Relaxed point defects in SrLu2S4 (Cmcm)

Each is one defect in a periodic cell, named by the atoms that it adds and removes. Nearby atoms may have rearranged, and its site needn't be the most stable one. Unless it was free, the lattice is the bulk crystal's, which may come from another functional.

One S vacancy (Lu20S39Sr10, charge +2), relaxed in r2SCAN+rVV10:
69
Lattice="-9.706 -6.3584 0 9.706 -6.3584 0 0 0 13.1742" pbc="T T T"
S -7.807 -6.357 0.049
S -3.892 -6.37 0.04
S 3.893 -6.368 0.042
S 7.809 -6.362 0.048
S 0.002 -6.345 0.008
Lu 0 -10.887 0.59
Lu -5.847 -4.656 0.905
Lu 5.85 -4.656 0.904
Lu -1.946 -4.644 0.879
Lu 1.945 -4.64 0.879
S -1.883 -9.322 1.51
S 1.885 -9.324 1.51
S -3.911 -2.941 1.491
S -0.001 -2.897 1.496
S 3.915 -2.941 1.491
Sr -3.882 -7.738 3.293
Sr 0.001 -7.708 3.293
Sr 3.884 -7.737 3.293
S -5.977 -5.679 3.288
S 5.982 -5.68 3.288
S -1.963 -5.579 3.291
S 1.965 -5.579 3.29
Sr -2.011 -1.618 3.296
Sr 2.013 -1.618 3.297
S -1.882 -9.327 5.073
S 1.886 -9.331 5.073
S -3.911 -2.947 5.092
S 0.001 -2.908 5.088
S 3.916 -2.948 5.091
Lu -5.846 -4.663 5.675
Lu 5.85 -4.663 5.674
Lu -1.946 -4.65 5.705
Lu 1.947 -4.649 5.704
Lu -0.002 -10.894 5.989
S -7.81 -6.368 6.519
S -3.891 -6.379 6.539
S 3.892 -6.376 6.537
S 7.81 -6.37 6.525
S 0.001 -6.352 6.573
Lu -5.827 -8.078 7.484
Lu 5.824 -8.08 7.485
Lu -1.973 -8.032 7.482
Lu 1.975 -8.031 7.481
Lu 0.002 -1.729 7.506
S -3.876 -9.789 8.065
S 3.872 -9.791 8.066
S -1.947 -3.429 8.088
S 1.946 -3.432 8.088
S 0.001 -9.713 8.194
Sr -1.97 -11.3 9.882
Sr 1.971 -11.299 9.883
S -5.818 -7.086 9.876
S -1.952 -7.08 9.878
S 1.954 -7.079 9.878
S 5.819 -7.088 9.877
Sr -3.887 -4.921 9.881
Sr 0 -4.942 9.88
Sr 3.89 -4.922 9.881
S 0.001 -0.694 9.875
S 0.002 -9.703 11.563
S -3.873 -9.781 11.69
S 3.874 -9.785 11.689
S -1.945 -3.423 11.67
S 1.947 -3.426 11.668
Lu 0.004 -1.721 12.247
Lu -5.824 -8.073 12.271
Lu 5.823 -8.075 12.271
Lu -1.973 -8.024 12.278
Lu 1.979 -8.024 12.278

One Sr vacancy (Lu20S40Sr9, charge -2), loosely relaxed in r2SCAN+rVV10:
69
Lattice="-9.706 -6.3584 0 9.706 -6.3584 0 0 0 13.1742" pbc="T T T"
Lu -1.924 -4.657 0.917
Lu 1.92 -4.655 0.919
Lu -5.835 -4.636 0.913
Lu 5.841 -4.639 0.909
Lu -0.005 -10.958 0.966
S -1.95 -9.308 1.492
S 1.948 -9.314 1.49
S -3.898 -2.925 1.49
S -0.003 -2.895 1.469
S 3.903 -2.928 1.488
S -0.002 -12.094 3.289
Sr -3.707 -7.744 3.289
Sr 3.707 -7.745 3.289
S -5.792 -5.689 3.29
S 5.793 -5.689 3.29
S -1.855 -5.566 3.292
S 1.858 -5.565 3.293
Sr -1.978 -1.481 3.289
Sr 1.978 -1.485 3.292
S -1.949 -9.303 5.093
S 1.951 -9.307 5.094
S -3.899 -2.927 5.093
S -0.004 -2.896 5.108
S 3.91 -2.93 5.091
Lu -0.002 -10.957 5.613
Lu -1.921 -4.657 5.665
Lu -5.839 -4.639 5.669
Lu 1.92 -4.648 5.661
Lu 5.846 -4.643 5.671
S -7.765 -6.353 6.597
S -3.872 -6.352 6.586
S 7.77 -6.364 6.596
S 3.865 -6.348 6.578
S 0.006 -6.301 6.741
Lu -5.825 -8.07 7.473
Lu -1.935 -8.077 7.455
Lu 1.939 -8.082 7.456
Lu 5.818 -8.065 7.473
Lu 0.005 -1.698 7.489
S -3.898 -9.796 8.089
S -0.001 -9.806 8.07
S 3.899 -9.802 8.09
S -1.949 -3.409 8.09
S 1.946 -3.417 8.093
Sr -1.954 -11.28 9.878
Sr 1.952 -11.28 9.877
S -5.816 -7.073 9.876
S -1.972 -7.137 9.883
S 1.973 -7.137 9.882
S 5.816 -7.075 9.879
Sr -0.001 -5.006 9.873
Sr -3.863 -4.942 9.877
Sr 3.868 -4.943 9.877
S 0 -0.685 9.874
S -3.9 -9.797 11.665
S 0.003 -9.807 11.685
S 3.897 -9.801 11.665
S -1.941 -3.412 11.665
S 1.943 -3.419 11.664
Lu -5.826 -8.069 12.281
Lu -1.934 -8.083 12.306
Lu 1.938 -8.081 12.307
Lu 5.821 -8.07 12.282
Lu 0.006 -1.688 12.264
S 0 -6.295 13.005
S -7.76 -6.352 13.169
S -3.871 -6.354 13.169
S 7.763 -6.363 13.164
S 3.871 -6.347 13.168

One Sr vacancy (Lu20S40Sr9, charge -1, atomic moments summing to 0.6 μB), loosely relaxed in r2SCAN+rVV10:
69
Lattice="-9.706 -6.3584 0 9.706 -6.3584 0 0 0 13.1742" pbc="T T T"
S -7.757 -6.359 -0.001
S -3.855 -6.364 0.022
S 3.855 -6.363 0.022
Lu 1.91 -4.636 0.85
Lu -5.83 -4.643 0.902
Lu -1.91 -4.634 0.852
Lu 5.831 -4.644 0.9
Lu 0 -10.958 0.96
S -1.958 -9.317 1.483
S 1.957 -9.317 1.484
S -3.878 -2.944 1.502
S -0.001 -2.89 1.465
S 3.873 -2.948 1.5
S 0 -12.075 3.289
Sr -3.679 -7.771 3.29
Sr 3.679 -7.769 3.292
S -5.713 -5.681 3.291
S 5.715 -5.681 3.289
S -1.636 -5.605 3.292
S 1.633 -5.607 3.287
Sr -1.983 -1.436 3.29
Sr 1.984 -1.436 3.291
S -1.956 -9.316 5.1
S 1.961 -9.316 5.1
S -3.872 -2.948 5.083
S 0.003 -2.891 5.115
S 3.881 -2.944 5.079
Lu 0.002 -10.957 5.619
Lu -5.831 -4.645 5.681
Lu -1.91 -4.635 5.731
Lu 1.91 -4.634 5.725
Lu 5.83 -4.645 5.677
S -7.756 -6.361 6.584
S -3.853 -6.362 6.562
S 3.854 -6.365 6.557
S 7.76 -6.357 6.581
S 0.005 -6.292 6.757
Lu -5.817 -8.066 7.474
Lu -1.933 -8.088 7.463
Lu 1.936 -8.09 7.463
Lu 5.822 -8.059 7.474
Lu 0.001 -1.679 7.494
S -3.903 -9.8 8.084
S -0.001 -9.809 8.068
S 3.907 -9.796 8.085
S -1.941 -3.405 8.106
S 1.942 -3.405 8.103
Sr -1.952 -11.271 9.88
Sr 1.953 -11.27 9.877
S -5.823 -7.075 9.877
S -1.983 -7.132 9.88
S 1.984 -7.132 9.878
S 5.823 -7.074 9.879
Sr 0.001 -5.018 9.878
Sr -3.873 -4.939 9.877
Sr 3.874 -4.938 9.879
S 0 -0.678 9.876
S 1.939 -3.403 11.649
S -3.905 -9.797 11.67
S 0 -9.808 11.687
S 3.903 -9.798 11.671
S -1.941 -3.405 11.65
Lu -5.818 -8.062 12.282
Lu -1.935 -8.089 12.297
Lu 1.934 -8.088 12.296
Lu 5.819 -8.066 12.283
Lu 0 -1.676 12.26
S -0.004 -6.292 12.999
S 7.756 -6.36 13.173

One Lu vacancy (Lu19S40Sr10, charge -3), loosely relaxed in r2SCAN+rVV10:
69
Lattice="-9.706 -6.3584 0 9.706 -6.3584 0 0 0 13.1742" pbc="T T T"
Lu -1.969 -4.662 0.885
Lu 1.966 -4.665 0.884
Lu -5.935 -4.639 0.879
Lu 5.93 -4.638 0.881
S -2.069 -9.2 1.498
S 2.069 -9.196 1.497
S -3.885 -2.961 1.5
S 0.001 -2.951 1.499
S 3.879 -2.96 1.499
Sr -0.001 -7.992 3.1
Sr -1.913 -1.345 3.203
Sr 1.911 -1.345 3.206
S 0.001 -11.978 3.321
Sr -3.885 -7.793 3.277
Sr 3.883 -7.792 3.279
S -1.889 -5.687 3.287
S 1.887 -5.686 3.287
S -5.796 -5.626 3.305
S 5.793 -5.625 3.306
S -1.95 -9.28 5.112
S 1.951 -9.276 5.111
S -3.865 -2.938 5.079
S 0.002 -2.925 5.077
S 3.864 -2.935 5.078
Lu 0.003 -11.041 5.619
Lu -1.924 -4.662 5.653
Lu 1.926 -4.663 5.654
Lu -5.832 -4.645 5.689
Lu 5.825 -4.643 5.689
S -7.752 -6.361 6.637
S -3.876 -6.362 6.569
S 0 -6.35 6.634
S 3.874 -6.366 6.571
S 7.751 -6.352 6.633
Lu -5.813 -8.076 7.481
Lu -1.929 -8.081 7.519
Lu 1.926 -8.085 7.519
Lu 5.818 -8.074 7.482
Lu -0.005 -1.719 7.48
S -3.883 -9.803 8.099
S -0.004 -9.808 8.086
S 3.882 -9.801 8.098
S -1.949 -3.445 8.073
S 1.944 -3.438 8.071
S -5.812 -7.092 9.863
S -1.955 -7.053 9.883
S 1.954 -7.054 9.881
S 5.812 -7.09 9.865
Sr -3.883 -4.931 9.941
Sr 0.001 -4.922 9.92
Sr 3.879 -4.93 9.941
S -0.002 -0.761 9.881
Sr -1.918 -11.307 9.976
Sr 1.918 -11.309 9.977
S -3.884 -9.784 11.653
S 0 -9.775 11.661
S 3.882 -9.783 11.652
S -1.923 -3.416 11.682
S 1.922 -3.412 11.684
Lu -1.893 -8.137 12.306
Lu 1.892 -8.135 12.305
Lu -5.83 -8.046 12.302
Lu 5.832 -8.048 12.303
Lu -0.003 -1.586 12.365
S -7.69 -6.4 13.137
S 7.687 -6.4 13.145
S -3.88 -6.309 13.099
S -0.002 -6.344 13.149
S 3.882 -6.309 13.098

One Lu vacancy (Lu19S40Sr10, charge -2, atomic moments summing to 0.6 μB), loosely relaxed in r2SCAN+rVV10:
69
Lattice="-9.706 -6.3584 0 9.706 -6.3584 0 0 0 13.1742" pbc="T T T"
Lu -1.963 -4.654 0.888
Lu 1.963 -4.659 0.887
Lu -5.928 -4.643 0.877
Lu 5.925 -4.639 0.88
S -2.023 -9.227 1.477
S 2.023 -9.227 1.482
S -3.887 -2.952 1.497
S 3.884 -2.954 1.499
S 0.003 -2.942 1.498
Sr -0.001 -7.964 3.128
Sr -1.915 -1.359 3.201
Sr 1.918 -1.367 3.228
S 0.007 -11.945 3.33
Sr -3.875 -7.794 3.26
Sr 3.877 -7.792 3.263
S -1.894 -5.68 3.285
S 1.895 -5.68 3.287
S -5.809 -5.629 3.302
S 5.808 -5.626 3.305
S -1.94 -9.287 5.117
S 1.944 -9.282 5.117
S -3.871 -2.934 5.073
S 0.001 -2.925 5.076
S 3.871 -2.934 5.076
Lu -0.002 -11.034 5.671
Lu -1.93 -4.659 5.653
Lu 1.928 -4.661 5.656
Lu -5.828 -4.647 5.692
Lu 5.821 -4.644 5.693
S -7.753 -6.36 6.638
S -3.875 -6.363 6.578
S -0.001 -6.351 6.631
S 3.877 -6.365 6.58
S 7.759 -6.36 6.616
Lu -5.815 -8.082 7.478
Lu -1.938 -8.074 7.509
Lu 1.938 -8.077 7.509
Lu 5.82 -8.085 7.478
Lu 0.002 -1.728 7.483
S -3.88 -9.804 8.098
S 0.001 -9.803 8.132
S 3.884 -9.803 8.096
S -1.947 -3.447 8.071
S 1.946 -3.444 8.072
S -5.796 -7.104 9.861
S -1.937 -7.073 9.884
S 1.935 -7.074 9.889
S 5.793 -7.099 9.858
Sr -3.876 -4.936 9.938
Sr -0.002 -4.917 9.917
Sr 3.872 -4.932 9.936
S -0.006 -0.752 9.875
Sr -1.95 -11.332 9.96
Sr 1.948 -11.338 9.962
S -0.006 -9.742 11.63
S -3.884 -9.784 11.656
S 3.876 -9.782 11.654
S -1.924 -3.418 11.682
S 1.918 -3.417 11.684
Lu -5.842 -8.054 12.297
Lu -1.951 -8.084 12.318
Lu 1.935 -8.092 12.318
Lu 5.836 -8.054 12.294
Lu -0.003 -1.593 12.351
S -7.696 -6.386 13.124
S 7.692 -6.388 13.129
S -3.893 -6.307 13.114
S 3.889 -6.316 13.117
S -0.005 -6.349 13.161

One interstitial S atom (Lu20S41Sr10, charge -2), relaxed in r2SCAN+rVV10:
71
Lattice="-9.706 -6.3584 0 9.706 -6.3584 0 0 0 13.1742" pbc="T T T"
Lu -0.025 -10.985 0.783
Lu -1.889 -4.611 0.826
Lu 1.934 -4.75 0.924
Lu 5.874 -4.768 0.896
Lu -5.838 -4.673 0.878
S -1.99 -9.267 1.473
S 1.892 -9.287 1.451
S -6.054 -7.066 1.538
S -3.828 -2.927 1.453
S 0.082 -2.89 1.486
S 3.926 -3.434 1.585
Sr -1.899 -1.477 3.245
S -0.033 -11.926 3.253
Sr 3.891 -8.004 3.316
Sr -0.041 -7.841 3.252
S 1.952 -5.795 3.327
S 5.828 -5.79 3.322
S -1.922 -5.607 3.26
Sr -3.968 -7.646 3.359
S -5.763 -5.005 3.497
Sr -7.754 -7.59 3.615
S -1.974 -9.304 5.066
S 0.006 -2.969 5.074
S 3.885 -2.959 5.1
S 1.879 -9.238 5.178
S -3.806 -2.868 5.195
Lu 5.819 -4.697 5.65
Lu -0.018 -10.987 5.681
Lu -1.946 -4.654 5.683
Lu 1.942 -4.699 5.654
Lu -5.822 -4.562 5.874
S -7.77 -6.377 6.58
S -3.892 -6.376 6.564
S -0.017 -6.359 6.595
S 3.878 -6.355 6.628
S 7.786 -6.345 6.598
Lu -5.814 -8.094 7.521
Lu -1.947 -8.086 7.463
Lu 1.923 -8.051 7.531
Lu 5.844 -8.041 7.541
Lu -0.019 -1.747 7.463
S -3.875 -9.815 8.065
S -0.013 -9.795 8.086
S -1.953 -3.457 8.094
S 1.935 -3.449 8.062
S 3.888 -9.702 8.213
S -1.901 -7.097 9.814
S -0.066 -0.757 9.797
Sr 1.921 -11.357 9.896
Sr -1.938 -11.266 9.893
S -5.821 -7.159 9.902
S 1.936 -7.023 9.883
S 5.832 -7.02 9.894
Sr -0.001 -4.908 9.893
Sr 3.883 -4.893 9.927
Sr -3.878 -5.001 9.957
S 3.879 -9.781 11.643
S -0.035 -9.71 11.6
S -1.906 -3.379 11.621
S -3.879 -9.808 11.698
S 1.948 -3.456 11.708
Lu -1.972 -8.044 12.245
Lu 0.044 -1.683 12.239
Lu 1.954 -8.075 12.25
Lu 5.815 -8.088 12.254
Lu -5.833 -8.118 12.444
S -7.97 -6.101 12.636
S -3.709 -6.164 12.813
S -0.005 -6.389 13.147
S 3.888 -6.436 13.096
S 7.785 -6.41 13.14

One interstitial S atom (Lu20S41Sr10, charge -1, atomic moments summing to 0.7 μB), relaxed in r2SCAN+rVV10:
71
Lattice="-9.706 -6.3584 0 9.706 -6.3584 0 0 0 13.1742" pbc="T T T"
Lu -0.015 -10.967 0.818
Lu -5.828 -4.714 0.838
Lu -1.908 -4.6 0.831
Lu 1.892 -4.72 0.888
Lu 5.888 -4.726 0.88
S 1.924 -9.29 1.451
S -1.985 -9.247 1.479
S 3.899 -3.308 1.485
S -3.862 -2.934 1.452
S 0.061 -2.879 1.489
S -5.92 -7.225 1.735
S -0.044 -11.925 3.261
Sr 3.883 -7.934 3.291
Sr -0.022 -7.825 3.263
S 1.951 -5.738 3.293
S 5.813 -5.737 3.292
S -1.903 -5.585 3.258
Sr -1.922 -1.46 3.257
S -5.802 -5.143 3.428
Sr -3.864 -7.65 3.556
Sr 1.888 -1.257 3.681
S -1.947 -9.331 5.084
S -0.015 -2.981 5.091
S 3.878 -2.976 5.092
S 1.897 -9.26 5.152
S -3.84 -2.899 5.153
Lu -0.013 -11.005 5.695
Lu -1.95 -4.665 5.69
Lu 1.933 -4.71 5.662
Lu 5.818 -4.708 5.66
Lu -5.827 -4.57 5.832
S -3.898 -6.389 6.547
S -7.767 -6.381 6.57
S -0.015 -6.381 6.576
S 3.876 -6.373 6.601
S 7.775 -6.374 6.574
Lu -5.825 -8.109 7.51
Lu -1.943 -8.096 7.466
Lu 1.927 -8.065 7.523
Lu 5.833 -8.058 7.522
Lu -0.021 -1.749 7.474
S -3.881 -9.821 8.064
S -0.006 -9.804 8.091
S -1.957 -3.458 8.091
S 1.931 -3.459 8.065
S 3.883 -9.739 8.184
S -1.905 -7.094 9.814
S -0.05 -0.744 9.814
Sr -1.943 -11.274 9.895
Sr 1.925 -11.343 9.919
S -5.823 -7.14 9.879
S 1.938 -7.035 9.875
S 5.826 -7.036 9.879
Sr -3.874 -4.983 9.943
Sr -0.002 -4.915 9.9
Sr 3.882 -4.903 9.926
S 3.883 -9.764 11.646
S -0.033 -9.725 11.621
S -1.91 -3.372 11.628
S -3.881 -9.78 11.682
S 1.948 -3.418 11.688
Lu 1.95 -8.065 12.249
Lu -1.964 -8.038 12.241
Lu 0.029 -1.679 12.245
Lu 5.819 -8.068 12.254
Lu -5.821 -8.06 12.387
S -7.897 -6.135 12.728
S -3.754 -6.159 12.801
S -0.013 -6.363 13.131
S 3.884 -6.402 13.111
S 7.786 -6.369 13.136

One interstitial Sr atom (Lu20S40Sr11, charge +2), loosely relaxed in r2SCAN+rVV10:
71
Lattice="-9.706 -6.3584 0 9.706 -6.3584 0 0 0 13.1742" pbc="T T T"
Lu -0.052 -10.897 0.799
Lu -1.973 -4.682 0.84
Lu 1.936 -4.709 0.834
Lu 5.853 -4.685 0.839
Lu -5.779 -4.544 0.798
S -0.043 -2.971 1.41
S 3.922 -2.974 1.41
S -1.954 -9.274 1.467
S 1.941 -9.286 1.464
S -3.876 -2.919 1.467
Sr -7.767 -7.444 1.815
S 0.085 -12.083 3.237
S -5.91 -5.723 3.238
S -1.978 -5.649 3.237
S 1.941 -5.637 3.244
S 5.86 -5.648 3.236
Sr -3.891 -7.83 3.286
Sr -0.003 -7.769 3.285
Sr 3.884 -7.766 3.284
Sr -1.935 -1.472 3.285
Sr -7.762 -7.54 4.619
S -1.944 -9.336 5.043
S 1.943 -9.342 5.039
S -3.879 -2.978 5.042
S -0.045 -3.035 5.11
S 3.931 -3.038 5.113
Lu -0.035 -10.97 5.702
Lu 1.94 -4.769 5.677
Lu -1.981 -4.741 5.656
Lu 5.866 -4.743 5.657
Lu -5.788 -4.613 5.702
S -3.916 -6.438 6.497
S -0.014 -6.432 6.523
S 3.896 -6.428 6.52
S 7.801 -6.44 6.495
S -7.767 -6.222 6.942
Lu 1.945 -8.113 7.435
Lu -1.958 -8.11 7.451
Lu 5.838 -8.107 7.451
Lu -5.751 -8.171 7.559
Lu -0.073 -1.817 7.558
S -3.86 -9.879 8.063
S -0.021 -9.792 8.059
S 3.904 -9.794 8.059
S -1.968 -3.519 8.063
S 1.941 -3.483 8.056
Sr 1.941 -11.267 9.832
S -5.806 -7.053 9.824
S -1.982 -7.11 9.826
S 1.941 -7.139 9.823
S 5.864 -7.109 9.826
S -0.019 -0.695 9.822
Sr -1.939 -11.292 9.87
Sr 0 -5.019 9.875
Sr 3.881 -5.02 9.874
Sr -3.886 -4.934 9.87
S -3.86 -9.82 11.616
S -0.02 -9.746 11.613
S 3.9 -9.743 11.615
S -1.969 -3.46 11.618
S 1.942 -3.417 11.633
Lu -5.745 -8.115 12.113
Lu -0.078 -1.759 12.111
Lu -1.954 -8.056 12.223
Lu 1.939 -8.068 12.23
Lu 5.834 -8.052 12.226
S -7.765 -6.146 12.681
S -3.915 -6.357 13.12
S -0.012 -6.357 13.1
S 3.888 -6.357 13.103
S 7.8 -6.358 13.122

S in place of one Sr atom (Lu20S41Sr9, charge -2), relaxed in r2SCAN+rVV10:
70
Lattice="-9.706 -6.3584 0 9.706 -6.3584 0 0 0 13.1742" pbc="T T T"
S -7.765 -6.413 0.018
S -3.881 -6.397 0.022
Lu -5.849 -4.658 0.913
Lu -1.918 -4.718 0.907
Lu 1.923 -4.71 0.897
Lu 5.822 -4.712 0.892
Lu 0.017 -11.015 0.956
S -1.96 -9.438 1.453
S 1.941 -9.315 1.475
S 0.002 -2.967 1.494
S 3.911 -2.967 1.489
S -3.932 -2.915 1.457
S -1.088 -6.489 2.654
Sr -3.692 -7.752 3.182
S 0 -12.143 3.294
Sr 3.726 -7.766 3.282
S -5.841 -5.71 3.304
S 5.822 -5.727 3.293
S 2.022 -5.486 3.321
Sr -1.97 -1.548 3.296
Sr 1.979 -1.53 3.28
S -2.39 -5.09 3.461
S -1.955 -9.302 5.08
S 1.969 -9.321 5.082
S 3.929 -2.9 5.11
S -3.889 -2.927 5.15
S 0.015 -2.927 5.162
Lu 0.002 -10.957 5.59
Lu -5.83 -4.657 5.687
Lu 1.976 -4.652 5.701
Lu 5.848 -4.643 5.652
Lu -1.884 -4.604 5.944
S -7.751 -6.353 6.634
S 3.892 -6.368 6.596
S 7.78 -6.35 6.607
S -3.854 -6.332 6.694
S 0.006 -6.311 6.729
Lu 1.952 -8.103 7.438
Lu -5.807 -8.08 7.507
Lu -1.931 -8.113 7.46
Lu 5.829 -8.037 7.505
Lu 0.034 -1.663 7.523
S -3.886 -9.819 8.089
S 0.012 -9.823 8.054
S 3.912 -9.793 8.094
S 1.953 -3.415 8.119
S -1.928 -3.35 8.211
S 2.019 -7.163 9.842
Sr -1.936 -11.28 9.885
Sr 1.963 -11.29 9.861
S -1.974 -7.175 9.885
S -5.821 -7.092 9.903
S 5.829 -7.057 9.891
Sr 0.026 -5.056 9.904
Sr -3.865 -4.98 9.875
Sr 3.876 -4.943 9.897
S 0.011 -0.695 9.913
S 0.014 -9.852 11.678
S -3.885 -9.815 11.669
S 3.906 -9.839 11.655
S -1.938 -3.47 11.676
S 1.95 -3.429 11.67
Lu -5.818 -8.102 12.297
Lu -1.902 -8.111 12.328
Lu 1.942 -8.117 12.267
Lu 5.835 -8.104 12.264
Lu -0.003 -1.74 12.287
S 0.066 -6.282 12.799
S 3.872 -6.397 13.138
S 7.771 -6.409 13.151

S in place of one Sr atom (Lu20S41Sr9, charge -1, atomic moments summing to 0.6 μB), relaxed in r2SCAN+rVV10:
70
Lattice="-9.706 -6.3584 0 9.706 -6.3584 0 0 0 13.1742" pbc="T T T"
S -7.747 -6.4 0.034
S 7.775 -6.393 -0.001
S -3.837 -6.408 0.071
Lu 1.929 -4.683 0.83
Lu -5.831 -4.652 0.914
Lu -1.87 -4.717 0.886
Lu 5.834 -4.695 0.883
Lu 0.021 -10.989 0.955
S -1.955 -9.377 1.462
S 1.954 -9.311 1.473
S 0.009 -2.96 1.495
S 3.892 -2.983 1.498
S -3.893 -2.941 1.472
S -0.812 -6.431 2.787
Sr -3.733 -7.827 3.233
S -0.007 -12.111 3.29
Sr 3.729 -7.802 3.283
S -5.769 -5.704 3.309
S 5.756 -5.704 3.286
S 1.841 -5.574 3.286
Sr -1.983 -1.495 3.291
Sr 1.973 -1.479 3.28
S -2.301 -5.199 3.443
S -1.967 -9.312 5.083
S 1.961 -9.328 5.077
S -3.876 -2.945 5.142
S -0.018 -2.94 5.146
S 3.89 -2.938 5.089
Lu -0.004 -10.96 5.6
Lu -5.839 -4.655 5.695
Lu 5.836 -4.658 5.665
Lu 1.931 -4.643 5.728
Lu -1.916 -4.594 5.976
S -7.757 -6.369 6.603
S 3.86 -6.373 6.562
S 7.769 -6.361 6.594
S -3.867 -6.346 6.665
S -0.006 -6.314 6.723
Lu 1.942 -8.115 7.44
Lu -5.815 -8.084 7.498
Lu -1.942 -8.117 7.46
Lu 5.807 -8.031 7.507
Lu 0.025 -1.661 7.516
S -3.901 -9.823 8.083
S 0 -9.824 8.055
S 3.909 -9.798 8.094
S 1.941 -3.419 8.112
S -1.94 -3.341 8.224
S 2.015 -7.16 9.838
Sr -1.939 -11.284 9.878
Sr 1.961 -11.288 9.861
S -1.977 -7.163 9.872
S -5.823 -7.097 9.898
S 5.826 -7.064 9.897
Sr 0.022 -5.053 9.898
Sr -3.869 -4.975 9.88
Sr 3.877 -4.943 9.894
S 0.01 -0.698 9.905
S -3.888 -9.814 11.667
S 0.019 -9.844 11.676
S 3.919 -9.841 11.663
S -1.928 -3.455 11.689
S 1.958 -3.405 11.652
Lu -5.802 -8.085 12.299
Lu -1.907 -8.118 12.288
Lu 1.956 -8.117 12.257
Lu 5.838 -8.099 12.28
Lu 0.006 -1.712 12.289
S 0.063 -6.28 12.79
S 3.871 -6.387 13.153

S in place of one Sr atom (Lu20S41Sr9, charge +1, atomic moments summing to 0.7 μB), loosely relaxed in r2SCAN+rVV10:
70
Lattice="-9.706 -6.3584 0 9.706 -6.3584 0 0 0 13.1742" pbc="T T T"
S -7.753 -6.379 0.031
S -3.845 -6.377 0.012
S 3.863 -6.385 0.02
S 7.759 -6.372 0.033
Lu -1.923 -4.608 0.697
Lu 1.926 -4.616 0.698
Lu -5.832 -4.662 0.895
Lu 5.839 -4.655 0.897
Lu 0.005 -10.944 0.968
S -1.96 -9.299 1.497
S 1.972 -9.299 1.492
S -3.838 -2.984 1.505
S 0.008 -2.965 1.472
S 3.838 -2.982 1.5
S 0.004 -12.061 3.289
Sr -3.806 -7.886 3.29
Sr 3.811 -7.881 3.289
S 0.003 -6.849 3.297
S -5.679 -5.678 3.289
S -1.676 -5.684 3.285
S 1.681 -5.681 3.293
S 5.686 -5.677 3.288
Sr -1.969 -1.403 3.29
Sr 1.975 -1.402 3.29
S -1.964 -9.303 5.089
S 1.973 -9.294 5.087
S -3.837 -2.981 5.08
S 0.005 -2.966 5.109
S 3.844 -2.982 5.078
Lu 0.008 -10.943 5.609
Lu -5.833 -4.66 5.683
Lu 5.836 -4.664 5.684
Lu -1.921 -4.611 5.877
Lu 1.932 -4.611 5.883
S -7.754 -6.379 6.546
S 7.764 -6.371 6.548
S -3.848 -6.383 6.561
S 3.856 -6.383 6.569
S 0.004 -6.296 6.762
Lu -5.805 -8.064 7.482
Lu -1.932 -8.124 7.478
Lu 1.939 -8.123 7.479
Lu 5.819 -8.06 7.482
Lu 0.004 -1.64 7.483
S -3.908 -9.814 8.08
S 0.001 -9.837 8.064
S 3.915 -9.809 8.078
S -1.927 -3.385 8.147
S 1.929 -3.379 8.148
Sr -1.948 -11.274 9.879
Sr 1.956 -11.273 9.874
S -5.835 -7.087 9.876
S -1.983 -7.142 9.882
S 1.989 -7.142 9.877
S 5.839 -7.088 9.881
Sr -3.884 -4.959 9.878
Sr 0.008 -5.049 9.877
Sr 3.885 -4.96 9.875
S 0.002 -0.691 9.877
S -1.921 -3.386 11.601
S 1.934 -3.378 11.608
S -3.91 -9.818 11.673
S 0.006 -9.834 11.689
S 3.912 -9.807 11.673
Lu -5.803 -8.062 12.273
Lu -1.936 -8.13 12.281
Lu 1.938 -8.118 12.28
Lu 5.82 -8.067 12.276
Lu 0 -1.639 12.272
S -0.006 -6.298 12.993

S in place of one Lu atom (Lu19S41Sr10, charge +1), relaxed in r2SCAN+rVV10:
70
Lattice="-9.706 -6.3584 0 9.706 -6.3584 0 0 0 13.1742" pbc="T T T"
S -7.691 -6.466 0.032
S 7.676 -6.468 0.039
S -0.012 -6.395 0.015
S -3.831 -6.486 0.103
S 3.819 -6.49 0.104
Lu -5.83 -4.802 0.846
Lu 5.818 -4.803 0.853
Lu -1.961 -4.674 0.864
Lu 1.942 -4.682 0.868
S -0.008 -10.711 1.372
S -1.7 -9.412 1.515
S 1.68 -9.416 1.513
S -3.971 -3.006 1.499
S -0.007 -2.973 1.478
S 3.952 -3.007 1.498
S -0.007 -11.806 3.143
Sr -1.971 -1.458 3.133
Sr 1.953 -1.458 3.138
Sr -3.919 -7.731 3.345
Sr 3.906 -7.732 3.345
S -5.894 -5.62 3.3
S -1.986 -5.6 3.288
S 1.972 -5.602 3.293
S 5.878 -5.619 3.306
Sr -0.009 -7.633 3.474
S -0.007 -2.855 5.034
S -1.943 -9.267 5.082
S 1.932 -9.261 5.082
S -3.889 -2.891 5.07
S 3.875 -2.895 5.068
Lu -5.826 -4.617 5.693
Lu -1.945 -4.586 5.669
Lu 1.927 -4.587 5.673
Lu 5.812 -4.619 5.7
Lu -0.004 -10.916 5.799
S -7.796 -6.322 6.546
S -0.01 -6.334 6.524
S -3.892 -6.333 6.552
S 3.875 -6.333 6.551
S 7.786 -6.32 6.551
Lu -5.834 -8.045 7.479
Lu -1.962 -8.03 7.48
Lu 1.946 -8.026 7.481
Lu 5.819 -8.041 7.481
Lu -0.005 -1.686 7.466
S -3.881 -9.759 8.083
S 3.863 -9.76 8.083
S -0.007 -9.736 8.113
S -1.948 -3.401 8.062
S 1.93 -3.405 8.064
Sr -3.895 -4.901 9.845
Sr 3.886 -4.898 9.843
Sr -1.945 -11.334 9.907
Sr 1.924 -11.337 9.911
S -5.793 -7.091 9.881
S 5.778 -7.093 9.885
S -1.942 -7.033 9.86
S 1.93 -7.027 9.86
Sr -0.009 -4.865 9.885
S -0.011 -0.757 9.878
S -3.843 -9.837 11.701
S -0.009 -9.825 11.667
S 3.827 -9.832 11.697
S -1.955 -3.449 11.671
S 1.942 -3.449 11.675
Lu -1.88 -8.113 12.179
Lu 1.862 -8.108 12.177
Lu -5.819 -8.122 12.28
Lu 5.809 -8.126 12.282
Lu -0.009 -1.651 12.315
